Relaxed structures: I41md TaP(001) on Pnma Cr3C(001)

6 cells of TaP(001) on 2 of Cr3C(001), with [010] along [010]; the film is strained by +4.2% and −1.2% in the plane and −1.0% along its normal. The learned potential PET-MAD placed the film on the substrate, for up to three pairs of terminations. DFT then relaxed up to 6 Å on each side of the interface, with the rest of the substrate held and the rest of the film rigid, and the same atoms of each slab alone.

The interface (24 C, 72 Cr, 30 P and 30 Ta atoms), relaxed in r2SCAN+rVV10:
156
Lattice="0 6.5582 0 -10.374 0 0 0 0 40.32" pbc="T T F"
C -6.924 4.922 6.926
C -1.737 4.922 6.926
Cr -6.917 0.276 7.727
Cr -1.73 0.276 7.727
Cr -6.916 3.005 7.726
Cr -1.729 3.005 7.726
C -8.269 1.641 7.758
C -3.082 1.641 7.758
Cr -5.294 4.922 7.788
Cr -0.107 4.922 7.788
Cr -7.979 4.92 8.487
Cr -2.792 4.92 8.487
Cr -9.445 0.34 8.55
Cr -4.258 0.34 8.55
Cr -9.445 2.942 8.551
Cr -4.258 2.942 8.551
C -5.8 1.641 8.866
C -0.613 1.641 8.866
C -9.733 4.917 9.617
C -4.546 4.917 9.617
Cr -7.61 1.641 9.875
Cr -2.423 1.641 9.875
Cr -6.148 3.642 9.906
Cr -0.961 3.642 9.906
Cr -6.149 6.196 9.907
Cr -0.962 6.196 9.907
Cr -10.24 1.639 10.761
Cr -5.053 1.639 10.761
Cr -8.697 3.652 10.77
Cr -3.51 3.652 10.77
Cr -8.699 6.187 10.769
Cr -3.512 6.187 10.769
C -7.11 4.918 11.181
C -1.923 4.918 11.181
C -8.436 1.641 11.75
C -3.249 1.641 11.75
Cr -6.877 0.363 12.18
Cr -1.69 0.363 12.18
Cr -6.877 2.916 12.18
Cr -1.69 2.916 12.18
Cr -5.316 4.919 12.155
Cr -0.129 4.919 12.155
Cr -9.47 0.363 12.986
Cr -4.283 0.363 12.986
Cr -9.47 2.916 12.986
Cr -4.283 2.916 12.986
Cr -7.91 4.919 13.012
Cr -2.723 4.919 13.012
C -5.841 1.64 13.383
C -0.654 1.64 13.383
C -9.72 4.919 14.018
C -4.533 4.919 14.018
Cr -7.651 1.64 14.39
Cr -2.464 1.64 14.39
Cr -6.091 3.642 14.415
Cr -0.904 3.642 14.415
Cr -6.091 6.195 14.415
Cr -0.904 6.195 14.415
Cr -5.042 1.635 15.233
Cr -3.447 3.638 15.187
Cr -8.729 6.193 15.249
Cr -3.466 6.202 15.172
Cr -10.238 1.661 15.26
Cr -8.735 3.64 15.252
C -7.176 4.922 15.601
C -1.897 4.905 15.623
C -8.48 1.648 16.3
C -3.192 1.613 16.26
Cr -5.341 4.918 16.494
Cr -6.892 0.369 16.578
Cr -6.915 2.912 16.614
Cr -1.584 0.332 16.657
Cr -0.13 4.89 16.707
Cr -1.669 2.908 16.817
Cr -4.333 0.302 17.348
Cr -4.312 2.907 17.323
Cr -2.811 4.984 17.376
Cr -9.436 0.32 17.537
Cr -7.923 4.901 17.496
Cr -9.54 2.908 17.625
C -5.87 1.646 17.773
C -0.604 1.529 18.012
C -4.552 4.889 18.327
Cr -2.557 1.28 18.611
C -9.58 5.002 18.647
Cr -7.646 1.565 18.81
Cr -6.133 3.728 18.823
Cr -6.083 6.234 18.79
Cr -1.154 4.634 18.954
Cr -3.394 3.538 19.387
Cr -0.441 0.066 19.544
Cr -4.857 1.783 19.47
Cr -0.818 2.671 19.704
Cr -8.359 3.349 19.708
Cr -8.117 5.996 19.73
Cr -3.873 6.082 19.795
Ta -6.064 4.57 21.244
Ta -9.463 1.318 21.329
Ta -2.617 1.319 21.323
Ta -6.21 1.209 21.358
Ta -9.688 4.599 21.362
Ta -2.505 4.57 21.464
P -4.372 2.909 22.135
P -7.809 3.006 22.19
P -7.871 6.139 22.215
P -4.364 6.196 22.209
P -0.879 6.284 22.248
P -0.858 2.883 22.271
Ta -7.811 1.29 24.1
Ta -4.366 1.293 24.086
Ta -0.874 1.288 24.144
Ta -7.827 4.565 24.114
Ta -4.333 4.554 24.095
Ta -0.885 4.577 24.157
P -6.08 2.927 25.027
P -2.628 2.924 25.04
P -6.077 6.204 25.028
P -2.629 6.209 25.044
P -9.529 2.926 25.055
P -9.528 6.212 25.056
Ta -7.807 2.928 26.903
Ta -4.349 2.928 26.903
Ta -0.891 2.928 26.903
Ta -7.807 6.207 26.903
Ta -4.349 6.207 26.903
Ta -0.891 6.207 26.903
P -9.535 1.288 27.834
P -6.077 1.288 27.834
P -2.619 1.288 27.834
P -9.535 4.567 27.834
P -6.077 4.567 27.834
P -2.619 4.567 27.834
Ta -9.529 2.926 29.722
Ta -6.071 2.926 29.722
Ta -2.613 2.926 29.722
Ta -9.529 6.205 29.722
Ta -6.071 6.205 29.722
Ta -2.613 6.205 29.722
P -7.8 1.287 30.65
P -4.342 1.287 30.65
P -0.884 1.287 30.65
P -7.8 4.566 30.65
P -4.342 4.566 30.65
P -0.884 4.566 30.65
Ta -9.526 1.279 32.565
Ta -6.068 1.279 32.565
Ta -2.61 1.279 32.565
Ta -9.526 4.558 32.565
Ta -6.068 4.558 32.565
Ta -2.61 4.558 32.565
P -7.8 2.921 33.461
P -4.342 2.921 33.461
P -0.884 2.921 33.461
P -7.8 6.2 33.461
P -4.342 6.2 33.461
P -0.884 6.2 33.461

The strained slab of I41md TaP(001) alone (30 P and 30 Ta atoms), relaxed in r2SCAN+rVV10:
60
Lattice="0 6.5582 0 -10.374 0 0 0 0 25.6" pbc="T T F"
Ta -9.534 1.206 6.713
Ta -6.076 1.206 6.713
Ta -2.618 1.206 6.713
Ta -9.534 4.486 6.713
Ta -6.076 4.486 6.713
Ta -2.618 4.486 6.713
P -7.806 2.846 7.464
P -4.348 2.846 7.464
P -0.889 2.846 7.464
P -7.806 6.125 7.464
P -4.348 6.125 7.464
P -0.889 6.125 7.464
Ta -7.805 1.206 9.389
Ta -4.347 1.206 9.389
Ta -0.889 1.206 9.389
Ta -7.805 4.486 9.389
Ta -4.347 4.486 9.389
Ta -0.889 4.486 9.389
P -9.534 2.846 10.322
P -6.076 2.846 10.322
P -2.618 2.846 10.322
P -9.534 6.125 10.322
P -6.076 6.125 10.322
P -2.618 6.125 10.322
Ta -7.805 2.846 12.184
Ta -4.347 2.846 12.184
Ta -0.889 2.846 12.184
Ta -7.805 6.125 12.184
Ta -4.347 6.125 12.184
Ta -0.889 6.125 12.184
P -9.533 1.206 13.115
P -6.075 1.206 13.115
P -2.617 1.206 13.115
P -9.533 4.486 13.115
P -6.075 4.486 13.115
P -2.617 4.486 13.115
Ta -9.527 2.844 15.003
Ta -6.069 2.844 15.003
Ta -2.611 2.844 15.003
Ta -9.527 6.123 15.003
Ta -6.069 6.123 15.003
Ta -2.611 6.123 15.003
P -7.798 1.205 15.931
P -4.34 1.205 15.931
P -0.882 1.205 15.931
P -7.798 4.484 15.931
P -4.34 4.484 15.931
P -0.882 4.484 15.931
Ta -9.524 1.197 17.846
Ta -6.066 1.197 17.846
Ta -2.608 1.197 17.846
Ta -9.524 4.476 17.846
Ta -6.066 4.476 17.846
Ta -2.608 4.476 17.846
P -7.798 2.839 18.742
P -4.34 2.839 18.742
P -0.882 2.839 18.742
P -7.798 6.118 18.742
P -4.34 6.118 18.742
P -0.882 6.118 18.742

The interface (24 C, 72 Cr, 30 P and 30 Ta atoms), relaxed in r2SCAN+rVV10:
156
Lattice="0 6.5582 0 -10.374 0 0 0 0 40.32" pbc="T T F"
C -8.258 1.64 7.222
C -3.071 1.64 7.222
Cr -5.44 4.919 7.174
Cr -0.253 4.919 7.174
Cr -6.879 0.288 7.279
Cr -1.692 0.288 7.279
Cr -6.874 2.986 7.277
Cr -1.687 2.986 7.277
Cr -9.437 2.961 7.949
Cr -4.25 2.961 7.949
Cr -7.894 4.918 7.924
Cr -2.707 4.918 7.924
Cr -9.439 0.319 7.95
Cr -4.252 0.319 7.95
C -5.769 1.641 8.336
C -0.582 1.641 8.336
C -9.695 4.918 8.933
C -4.508 4.918 8.933
Cr -7.613 1.644 9.311
Cr -2.426 1.644 9.311
Cr -6.126 3.663 9.355
Cr -0.939 3.663 9.355
Cr -6.128 6.178 9.355
Cr -0.941 6.178 9.355
Cr -10.218 1.641 10.194
Cr -5.031 1.641 10.194
Cr -8.708 3.673 10.195
Cr -3.521 3.673 10.195
Cr -8.707 6.168 10.19
Cr -3.52 6.168 10.19
C -7.114 4.92 10.63
C -1.927 4.92 10.63
C -8.434 1.641 11.19
C -3.247 1.641 11.19
Cr -6.865 0.384 11.589
Cr -1.678 0.384 11.589
Cr -6.866 2.897 11.59
Cr -1.679 2.897 11.59
Cr -5.335 4.921 11.62
Cr -0.148 4.921 11.62
Cr -9.47 0.363 12.435
Cr -4.283 0.363 12.435
Cr -9.47 2.916 12.435
Cr -4.283 2.916 12.435
Cr -7.91 4.919 12.46
Cr -2.723 4.919 12.46
C -5.841 1.64 12.832
C -0.654 1.64 12.832
C -9.72 4.919 13.467
C -4.533 4.919 13.467
Cr -7.651 1.64 13.838
Cr -2.464 1.64 13.838
Cr -6.091 3.642 13.864
Cr -0.904 3.642 13.864
Cr -6.091 6.195 13.864
Cr -0.904 6.195 13.864
Cr -10.237 1.64 14.696
Cr -5.058 1.64 14.699
Cr -8.684 3.666 14.683
Cr -3.483 3.659 14.662
Cr -8.684 6.172 14.683
Cr -3.484 6.179 14.662
C -7.125 4.919 15.127
C -1.924 4.919 15.094
C -8.426 1.64 15.703
C -3.239 1.64 15.662
Cr -5.295 4.919 16.04
Cr -6.866 0.359 16.064
Cr -1.7 0.371 16.113
Cr -6.866 2.92 16.064
Cr -1.7 2.909 16.113
Cr -0.16 4.919 16.147
Cr -9.462 0.318 16.869
Cr -4.26 0.374 16.86
Cr -4.26 2.905 16.86
Cr -9.462 2.961 16.869
Cr -7.934 4.919 17.031
Cr -2.704 4.919 16.966
C -5.816 1.64 17.247
C -0.654 1.64 17.239
C -4.58 4.919 17.864
C -9.78 4.918 18.032
Cr -7.613 1.639 18.22
Cr -6.119 3.581 18.34
Cr -6.119 6.256 18.34
Cr -0.939 3.609 18.436
Cr -0.939 6.228 18.436
Cr -2.357 1.639 18.531
Cr -9.951 1.639 18.903
Cr -3.523 3.603 19.005
C -7.324 4.919 18.991
Cr -3.523 6.234 19.005
Cr -4.96 1.64 19.054
Cr -8.741 3.58 19.264
Cr -8.741 6.257 19.264
C -2.012 4.918 19.501
Ta -6.961 1.64 20.823
Ta -0.244 4.919 20.947
Ta -6.901 4.919 21.04
Ta -3.468 1.64 21.145
Ta -0.207 1.64 21.127
Ta -3.422 4.919 21.23
P -8.729 3.312 21.798
P -8.729 6.526 21.797
P -5.235 0.017 21.907
P -5.235 3.263 21.907
P -1.796 0.008 22.055
P -1.796 3.271 22.055
Ta -8.716 1.64 23.747
Ta -5.269 1.64 23.833
Ta -8.71 4.919 23.763
Ta -1.794 1.64 23.918
Ta -5.278 4.919 23.854
Ta -1.792 4.919 23.92
P -7.011 0.008 24.739
P -7.011 3.271 24.739
P -3.55 3.281 24.782
P -0.032 3.28 24.762
P -3.55 6.556 24.782
P -0.032 6.557 24.762
Ta -8.719 0 26.624
Ta -5.261 0 26.624
Ta -1.803 0 26.624
Ta -8.719 3.279 26.624
Ta -5.261 3.279 26.624
Ta -1.803 3.279 26.624
P -6.988 1.64 27.555
P -3.53 1.64 27.555
P -0.072 1.64 27.555
P -6.988 4.919 27.555
P -3.53 4.919 27.555
P -0.072 4.919 27.555
Ta -6.982 3.277 29.443
Ta -3.524 3.277 29.443
Ta -0.066 3.277 29.443
Ta -6.982 6.556 29.443
Ta -3.524 6.556 29.443
Ta -0.066 6.556 29.443
P -8.711 1.638 30.371
P -5.253 1.638 30.371
P -1.796 1.638 30.371
P -8.711 4.917 30.371
P -5.253 4.917 30.371
P -1.796 4.917 30.371
Ta -6.979 1.631 32.286
Ta -3.521 1.631 32.286
Ta -0.063 1.631 32.286
Ta -6.979 4.91 32.286
Ta -3.521 4.91 32.286
Ta -0.063 4.91 32.286
P -8.711 3.272 33.182
P -5.253 3.272 33.182
P -1.795 3.272 33.182
P -8.711 6.551 33.182
P -5.253 6.551 33.182
P -1.795 6.551 33.182

The interface (24 C, 72 Cr, 30 P and 30 Ta atoms), relaxed in r2SCAN+rVV10:
156
Lattice="0 6.5582 0 -10.374 0 0 0 0 40.32" pbc="T T F"
Cr -5.427 4.915 7.066
Cr -0.24 4.915 7.066
Cr -7.024 0.307 7.202
Cr -1.837 0.307 7.202
Cr -7.001 3 7.188
Cr -1.814 3 7.188
Cr -7.908 4.921 7.772
Cr -2.721 4.921 7.772
Cr -9.389 0.366 7.885
Cr -4.202 0.366 7.885
Cr -9.376 2.911 7.88
Cr -4.189 2.911 7.88
C -5.809 1.646 8.222
C -0.622 1.646 8.222
C -9.692 4.917 8.804
C -4.505 4.917 8.804
Cr -7.614 1.641 9.248
Cr -2.427 1.641 9.248
Cr -6.108 3.642 9.196
Cr -0.921 3.642 9.196
Cr -6.111 6.196 9.194
Cr -0.924 6.196 9.194
Cr -10.228 1.639 10.107
Cr -5.041 1.639 10.107
Cr -8.701 3.676 10.074
Cr -3.514 3.676 10.074
Cr -8.702 6.162 10.072
Cr -3.515 6.162 10.072
C -7.095 4.919 10.491
C -1.908 4.919 10.491
C -8.435 1.641 11.1
C -3.248 1.641 11.1
Cr -6.86 0.372 11.482
Cr -1.673 0.372 11.482
Cr -6.861 2.909 11.483
Cr -1.674 2.909 11.483
Cr -5.335 4.921 11.495
Cr -0.148 4.921 11.495
Cr -9.47 0.363 12.319
Cr -4.283 0.363 12.319
Cr -9.47 2.916 12.319
Cr -4.283 2.916 12.319
Cr -7.91 4.919 12.344
Cr -2.723 4.919 12.344
C -5.841 1.64 12.716
C -0.654 1.64 12.716
C -9.72 4.919 13.351
C -4.533 4.919 13.351
Cr -7.651 1.64 13.723
Cr -2.464 1.64 13.723
Cr -6.091 3.642 13.748
Cr -0.904 3.642 13.748
Cr -6.091 6.195 13.748
Cr -0.904 6.195 13.748
Cr -8.677 3.657 14.537
Cr -8.677 6.18 14.538
Cr -10.236 1.64 14.575
Cr -5.052 1.64 14.614
Cr -3.496 3.659 14.564
Cr -3.496 6.178 14.564
C -7.116 4.919 14.956
C -1.942 4.918 15.002
C -8.426 1.639 15.569
C -3.211 1.639 15.601
Cr -0.115 4.919 15.931
Cr -6.894 0.34 15.955
Cr -1.656 0.357 15.95
Cr -6.894 2.939 15.954
Cr -1.657 2.921 15.95
Cr -5.36 4.919 16.065
Cr -9.46 0.355 16.743
Cr -9.46 2.924 16.743
Cr -4.244 0.296 16.769
Cr -4.243 2.983 16.769
Cr -7.914 4.918 16.821
C -5.781 1.641 16.866
Cr -2.748 4.918 16.9
C -0.61 1.639 17.15
C -9.758 4.918 17.774
Cr -2.457 1.639 18.04
C -4.583 4.918 17.952
Cr -7.664 1.639 18.179
Cr -0.904 3.585 18.225
Cr -0.904 6.251 18.226
Cr -6.118 3.665 18.359
Cr -6.118 6.169 18.36
Cr -5.023 1.638 18.697
Cr -8.703 3.659 18.933
C -2.106 4.918 18.895
Cr -8.701 6.177 18.932
Cr -10.121 1.639 18.97
Cr -3.506 3.598 19.151
Cr -3.506 6.237 19.151
C -7.125 4.917 19.503
C -6.647 1.635 19.701
C -3.41 1.638 19.716
Ta -1.632 1.637 20.893
Ta -8.447 1.637 21.035
Ta -5.229 4.916 20.957
Ta -1.551 4.916 20.967
Ta -5.046 1.637 21.189
Ta -8.402 4.916 21.229
P -10.219 0.012 21.894
P -10.219 3.262 21.893
P -3.321 3.369 21.922
P -3.32 6.464 21.921
P -6.758 0.004 22.095
P -6.758 3.27 22.094
Ta -10.253 1.637 23.839
Ta -3.306 1.637 23.836
Ta -6.771 1.637 23.941
Ta -10.243 4.916 23.855
Ta -3.313 4.916 23.852
Ta -6.773 4.916 23.95
P -5.019 0.003 24.81
P -1.592 0.003 24.783
P -8.532 3.275 24.806
P -5.019 3.271 24.81
P -1.592 3.271 24.783
P -8.532 6.557 24.806
Ta -10.234 3.276 26.66
Ta -6.776 3.276 26.66
Ta -3.318 3.276 26.66
Ta -10.234 6.555 26.66
Ta -6.776 6.555 26.66
Ta -3.318 6.555 26.66
P -8.504 1.637 27.591
P -5.046 1.637 27.591
P -1.588 1.637 27.591
P -8.504 4.916 27.591
P -5.046 4.916 27.591
P -1.588 4.916 27.591
Ta -8.498 3.275 29.479
Ta -5.04 3.275 29.479
Ta -1.582 3.275 29.479
Ta -8.498 6.554 29.479
Ta -5.04 6.554 29.479
Ta -1.582 6.554 29.479
P -10.227 1.635 30.407
P -6.769 1.635 30.407
P -3.311 1.635 30.407
P -10.227 4.915 30.407
P -6.769 4.915 30.407
P -3.311 4.915 30.407
Ta -8.495 1.628 32.322
Ta -5.037 1.628 32.322
Ta -1.579 1.628 32.322
Ta -8.495 4.907 32.322
Ta -5.037 4.907 32.322
Ta -1.579 4.907 32.322
P -10.227 3.269 33.218
P -6.769 3.269 33.218
P -3.311 3.269 33.218
P -10.227 6.548 33.218
P -6.769 6.548 33.218
P -3.311 6.548 33.218
